Relaxed structures: P-3m1 Ag2F(01-11) on I41/amd Mo2N(101)

3 cells of Ag2F(01-11) on 3 of Mo2N(101), with [10-1-1] along [1-3-1]; the film is strained by +1.9% and +0.9% in the plane and −1.5% along its normal. The learned potential PET-MAD placed the film on the substrate, for up to three pairs of terminations. DFT then relaxed up to 6 Å on each side of the interface, with the rest of the substrate held and the rest of the film rigid, and the same atoms of each slab alone.

The interface (30 Ag, 15 F, 48 Mo and 24 N atoms), relaxed in r2SCAN+rVV10:
117
Lattice="6.3829 4.4924 0 -6.3829 4.4924 0 0 0 38.4" pbc="T T F"
N -2.135 1.973 6.582
N 2.12 1.973 6.582
N -0.008 6.466 6.582
Mo -0.005 1.972 6.807
Mo -2.133 6.464 6.807
Mo 2.123 6.464 6.807
N -0.007 0.134 7.458
N -2.134 4.626 7.458
N 2.121 4.626 7.458
Mo -4.259 4.707 7.625
Mo -0.004 4.707 7.625
Mo 4.252 4.707 7.625
Mo -2.125 2.884 8.458
Mo 2.13 2.884 8.458
Mo 0.003 7.376 8.458
Mo -0.001 1.282 9.333
Mo -2.129 5.774 9.333
Mo 2.127 5.774 9.333
Mo -4.256 4.1 10.262
Mo -0.001 4.1 10.262
Mo 4.255 4.1 10.262
N -2.134 3.945 10.356
N 2.122 3.945 10.356
N -0.006 8.438 10.356
N -0.004 2.214 11.237
N -2.132 6.706 11.237
N 2.124 6.706 11.237
Mo -2.128 2.106 11.319
Mo 2.128 2.106 11.319
Mo 0 6.599 11.319
Mo 0 0.364 12.256
Mo -2.128 4.856 12.256
Mo 2.128 4.856 12.256
Mo -4.255 3.31 13.088
Mo 0 3.31 13.088
Mo 4.255 3.31 13.088
Mo -2.128 1.567 14.025
Mo 2.128 1.567 14.025
Mo 0 6.06 14.025
N 0 1.47 14.078
N -2.128 5.962 14.078
N 2.128 5.962 14.078
N -4.255 4.22 15.014
N 0 4.22 15.014
N 4.255 4.22 15.014
Mo -2.128 4.122 15.067
Mo 2.128 4.122 15.067
Mo 0 8.614 15.067
Mo 0.014 2.359 15.977
Mo -2.121 6.863 16.002
Mo 2.09 6.863 15.979
Mo -4.267 5.325 16.809
Mo 4.246 5.299 16.817
Mo 0 5.36 16.804
Mo -0.015 8.055 17.733
Mo -2.127 3.446 17.758
Mo 2.131 3.543 17.76
N 0.006 3.569 17.792
N -4.261 3.544 17.853
N 4.249 3.493 17.876
Mo -0.028 1.662 18.588
Mo 2.166 6.144 18.661
N -2.11 1.569 18.847
N 2.089 1.712 18.829
Mo -2.142 6.097 18.782
N 0.01 6.263 18.787
Mo 0.049 4.352 19.701
Mo -4.214 4.296 19.777
Mo 4.202 4.188 19.872
Mo -2.098 2.946 20.361
Mo 2.076 2.731 20.543
Mo -0.094 7.247 20.536
F -5.541 4.466 21.366
Ag 2.236 5.45 21.477
Ag -2.086 5.479 21.523
Ag -1.278 1.316 22.398
F 1.786 2.09 22.397
Ag -0.15 3.8 22.44
F 0.384 6.81 22.475
Ag 3.954 3.44 22.642
Ag -3.443 3.44 22.738
Ag 0.589 1.868 24.629
F -3.929 4.814 24.63
F 2.469 6.451 24.609
Ag 0.306 7.947 24.634
F 2.555 3.41 24.697
Ag -1.669 3.38 24.824
Ag 0.608 5.022 24.764
Ag -1.94 6.226 24.787
Ag 4.439 4.987 24.916
Ag 1.627 3.459 27.003
Ag -4.756 4.956 27.003
Ag 1.627 6.454 27.003
Ag -0.813 1.845 27.118
F -2.789 3.402 27.066
Ag -0.813 4.84 27.118
F 3.594 4.899 27.066
F -2.789 6.396 27.066
Ag -0.813 7.835 27.118
F -1.633 1.878 29.341
Ag -3.639 3.407 29.308
F 4.749 3.376 29.341
F -1.633 4.873 29.341
Ag 2.743 4.904 29.308
Ag -3.639 6.402 29.308
Ag 0.297 0.382 29.443
Ag 0.297 3.377 29.443
Ag 0.297 6.372 29.443
Ag -2.583 1.892 31.621
Ag 3.8 3.389 31.621
Ag -2.583 4.887 31.621
Ag 1.344 1.873 31.716
Ag 1.344 4.867 31.716
Ag 1.344 7.862 31.716
F -0.621 3.377 31.833
F 5.762 4.874 31.833
F -0.621 6.372 31.833

The strained slab of P-3m1 Ag2F(01-11) alone (30 Ag and 15 F atoms), relaxed in r2SCAN+rVV10:
45
Lattice="6.3829 4.4924 0 -6.3829 4.4924 0 0 0 23.04" pbc="T T F"
F 1.385 1.928 6.795
F 1.386 4.922 6.795
F 1.387 7.914 6.796
Ag -0.604 0.425 6.865
Ag -0.605 3.421 6.865
Ag -0.605 6.415 6.865
Ag 3.336 3.413 6.988
Ag -3.048 4.911 6.989
Ag 3.336 6.408 6.988
Ag 0.461 1.926 9.13
Ag 0.46 4.921 9.129
Ag 0.461 7.915 9.13
Ag -1.954 3.402 9.269
F 2.408 3.417 9.254
F -3.975 4.911 9.255
Ag 4.429 4.9 9.269
Ag -1.955 6.397 9.269
F 2.408 6.41 9.254
F -2.835 3.406 11.525
Ag 1.581 3.464 11.462
F 3.548 4.904 11.525
Ag -4.801 4.961 11.462
F -2.835 6.401 11.525
Ag 1.581 6.459 11.462
Ag -0.859 1.85 11.577
Ag -0.859 4.845 11.577
Ag -0.859 7.84 11.577
F -1.679 1.883 13.801
Ag 2.698 1.914 13.767
Ag -3.685 3.411 13.767
F 4.704 3.38 13.801
F -1.679 4.878 13.801
Ag 2.698 4.909 13.767
Ag 0.252 0.387 13.902
Ag 0.252 3.382 13.902
Ag 0.252 6.377 13.902
Ag -2.629 1.897 16.08
Ag 3.754 3.394 16.08
Ag -2.629 4.892 16.08
Ag 1.299 1.877 16.175
Ag 1.299 4.872 16.175
Ag 1.298 7.867 16.175
F -0.667 3.381 16.292
F 5.716 4.879 16.292
F -0.667 6.377 16.292

The interface (30 Ag, 15 F, 48 Mo and 24 N atoms), relaxed in r2SCAN+rVV10:
117
Lattice="6.3829 4.4924 0 -6.3829 4.4924 0 0 0 40.32" pbc="T T F"
N 0 0.082 7.439
N -2.128 4.574 7.439
N 2.128 4.574 7.439
Mo -4.255 4.817 7.644
Mo 0.001 4.817 7.644
Mo 4.256 4.817 7.644
Mo -2.124 2.863 8.456
Mo 2.131 2.863 8.456
Mo 0.004 7.355 8.456
Mo 0.006 1.319 9.21
Mo -2.122 5.812 9.21
Mo 2.133 5.812 9.21
Mo -4.252 4.06 10.077
Mo 0.004 4.06 10.077
Mo 4.259 4.06 10.077
N -2.131 3.928 10.227
N 2.125 3.928 10.227
N -0.003 8.42 10.227
N -0.003 2.241 11.156
N -2.13 6.734 11.156
N 2.125 6.734 11.156
Mo -2.126 2.125 11.306
Mo 2.129 2.125 11.306
Mo 0.001 6.617 11.306
Mo 0.003 0.396 12.145
Mo -2.124 4.888 12.145
Mo 2.131 4.888 12.145
Mo -4.255 3.31 12.976
Mo 0 3.31 12.976
Mo 4.255 3.31 12.976
Mo -2.128 1.567 13.913
Mo 2.128 1.567 13.913
Mo 0 6.06 13.913
N 0 1.47 13.966
N -2.128 5.962 13.966
N 2.128 5.962 13.966
N -4.255 4.22 14.902
N 0 4.22 14.902
N 4.255 4.22 14.902
Mo -2.128 4.122 14.955
Mo 2.128 4.122 14.955
Mo 0 8.614 14.955
Mo 0 2.379 15.892
Mo -2.128 6.872 15.892
Mo 2.128 6.872 15.892
Mo -0.021 5.271 16.734
Mo 4.264 5.296 16.714
Mo -4.251 5.227 16.756
Mo -2.12 3.533 17.645
Mo 2.122 3.595 17.638
Mo -0.008 8.066 17.613
N -4.265 3.381 17.725
N 0.004 3.447 17.715
N 4.25 3.485 17.729
N 2.123 1.772 18.625
N 0.004 6.238 18.637
N -2.137 1.665 18.678
Mo -2.13 6.127 18.743
Mo -0.015 1.625 18.786
Mo 2.127 6.074 18.85
Mo -4.222 4.433 19.581
Mo -0.032 4.442 19.663
Mo 4.232 4.309 19.759
Mo -2.13 2.838 20.396
Mo 2.128 2.802 20.452
Mo -0.041 7.244 20.456
Mo 0.054 0.785 21.284
Mo -2.168 5.426 21.3
N 4.291 5.571 21.35
Mo 2.119 5.336 21.36
N -4.25 5.443 21.391
N -0.022 5.456 21.503
F -2.264 3.578 22.319
Ag 4.258 3.66 22.653
Ag 1.575 3.205 23.247
F 2.404 6.131 23.237
F -2.4 5.897 23.375
Ag 0.344 7.365 23.378
Ag -0.91 1.684 23.733
Ag -4.657 5.053 23.688
Ag -0.479 4.684 23.85
F 4.486 3.41 25.419
Ag 2.403 4.805 25.594
F -2.023 1.807 25.732
Ag -3.895 3.269 25.725
F -1.902 4.726 25.83
Ag 0.149 0.22 25.897
Ag 2.667 1.906 25.855
Ag 0.208 3.148 25.949
Ag 0.057 6.324 25.965
F -0.78 3.268 28.138
Ag 3.636 3.326 28.076
Ag -2.747 4.823 28.076
F 5.603 4.766 28.138
F -0.78 6.263 28.138
Ag 3.636 6.321 28.076
Ag 1.196 1.712 28.19
Ag 1.196 4.707 28.19
Ag 1.196 7.702 28.19
F 0.376 1.745 30.414
Ag -1.63 3.273 30.38
F 0.376 4.74 30.414
Ag 4.752 4.771 30.38
Ag -1.63 6.269 30.38
F 0.376 7.735 30.414
Ag 2.306 3.244 30.516
Ag -4.076 4.742 30.516
Ag 2.306 6.239 30.516
Ag -0.574 1.759 32.694
Ag -0.574 4.754 32.694
Ag -0.574 7.749 32.694
Ag -3.03 3.237 32.788
Ag 3.353 4.734 32.788
Ag -3.03 6.232 32.788
F 1.388 3.244 32.905
F -4.995 4.741 32.905
F 1.388 6.239 32.905

The interface (30 Ag, 15 F, 48 Mo and 24 N atoms), relaxed in r2SCAN+rVV10:
117
Lattice="6.3829 4.4924 0 -6.3829 4.4924 0 0 0 40.32" pbc="T T F"
Mo -4.259 4.589 7.422
Mo -0.004 4.589 7.422
Mo 4.251 4.589 7.422
Mo -2.123 3.605 8.404
Mo 2.132 3.605 8.404
Mo 0.005 8.097 8.404
N -2.123 1.623 8.631
N 2.132 1.623 8.631
N 0.005 6.115 8.631
Mo 0.005 2.026 9.079
Mo -2.123 6.519 9.079
Mo 2.132 6.519 9.079
N -0.006 0.173 10.076
Mo -4.257 4.624 10.127
Mo -0.001 4.624 10.127
Mo 4.254 4.624 10.127
N -2.134 4.665 10.076
N 2.122 4.665 10.076
Mo -2.127 2.851 11.075
Mo 2.128 2.851 11.075
Mo 0.001 7.343 11.075
Mo 0.001 1.339 11.829
Mo -2.127 5.831 11.829
Mo 2.129 5.831 11.829
N -2.128 3.947 12.835
N 2.128 3.947 12.835
Mo -4.255 4.045 12.783
Mo 0 4.045 12.783
Mo 4.255 4.045 12.783
N 0 8.439 12.835
Mo -2.128 2.106 13.825
Mo 2.128 2.106 13.825
N 0 2.204 13.772
Mo 0 6.599 13.825
N -2.128 6.697 13.772
N 2.128 6.697 13.772
Mo 0 0.364 14.762
Mo -2.128 4.856 14.762
Mo 2.128 4.856 14.762
Mo -4.255 3.31 15.594
Mo 0 3.31 15.594
Mo 4.255 3.31 15.594
Mo -2.124 1.604 16.532
Mo 2.124 1.605 16.529
N 0 1.448 16.565
N -2.13 5.937 16.568
N 2.131 5.935 16.564
Mo 0 6.093 16.555
N -4.26 4.247 17.488
N 0.001 4.231 17.493
N 4.261 4.246 17.493
Mo -2.131 4.114 17.585
Mo 2.134 4.117 17.593
Mo -0.001 8.601 17.565
Mo -0.002 2.406 18.516
Mo -2.101 6.922 18.495
Mo 2.101 6.925 18.494
Mo -4.252 5.325 19.383
Mo 4.245 5.33 19.392
Mo 0.007 5.365 19.369
Mo -2.108 3.54 20.233
Mo 2.111 3.54 20.244
Mo -0.003 7.961 20.234
N -4.255 3.547 20.312
N 4.253 3.549 20.318
N 0.001 3.573 20.299
Mo 0.01 1.724 21.106
Mo -2.115 6.182 21.114
Mo 2.107 6.2 21.125
N -2.111 1.718 21.235
N 2.111 1.711 21.232
N -0.006 6.163 21.262
F 0.005 8.902 22.196
F 0.02 2.611 23.019
Ag -1.976 4.133 23.238
Ag 1.853 4.243 23.275
Ag -4.117 5.731 23.544
Ag 4.141 5.729 23.527
Ag -1.901 7.407 23.613
Ag 1.798 7.267 23.691
F -0.04 5.692 23.82
F 0.984 1.216 25.509
Ag -0.94 2.756 25.729
F 1.107 4.112 25.74
Ag 5.423 4.343 25.801
Ag 3.03 2.734 25.928
Ag -3.3 4.22 25.865
Ag -0.961 5.726 25.856
Ag 2.982 5.719 25.947
F 1.01 7.354 25.866
Ag 0.14 1.29 28.088
F 2.106 2.73 28.15
F -4.277 4.228 28.15
Ag 0.14 4.285 28.088
F 2.106 5.725 28.15
Ag 0.14 7.28 28.088
Ag -2.3 2.671 28.202
Ag 4.083 4.168 28.202
Ag -2.3 5.666 28.202
F -3.121 2.704 30.426
Ag 1.256 2.735 30.392
Ag -5.127 4.233 30.392
F 3.262 4.202 30.426
F -3.121 5.699 30.426
Ag 1.256 5.73 30.392
Ag -1.19 1.208 30.528
Ag -1.19 4.203 30.528
Ag -1.19 7.198 30.528
Ag 2.313 4.215 32.705
Ag -4.07 5.713 32.705
Ag 2.313 7.21 32.705
Ag -0.143 2.698 32.8
Ag -0.143 5.694 32.8
Ag -0.143 8.688 32.8
F -2.108 4.203 32.917
F 4.275 5.7 32.917
F -2.108 7.198 32.917
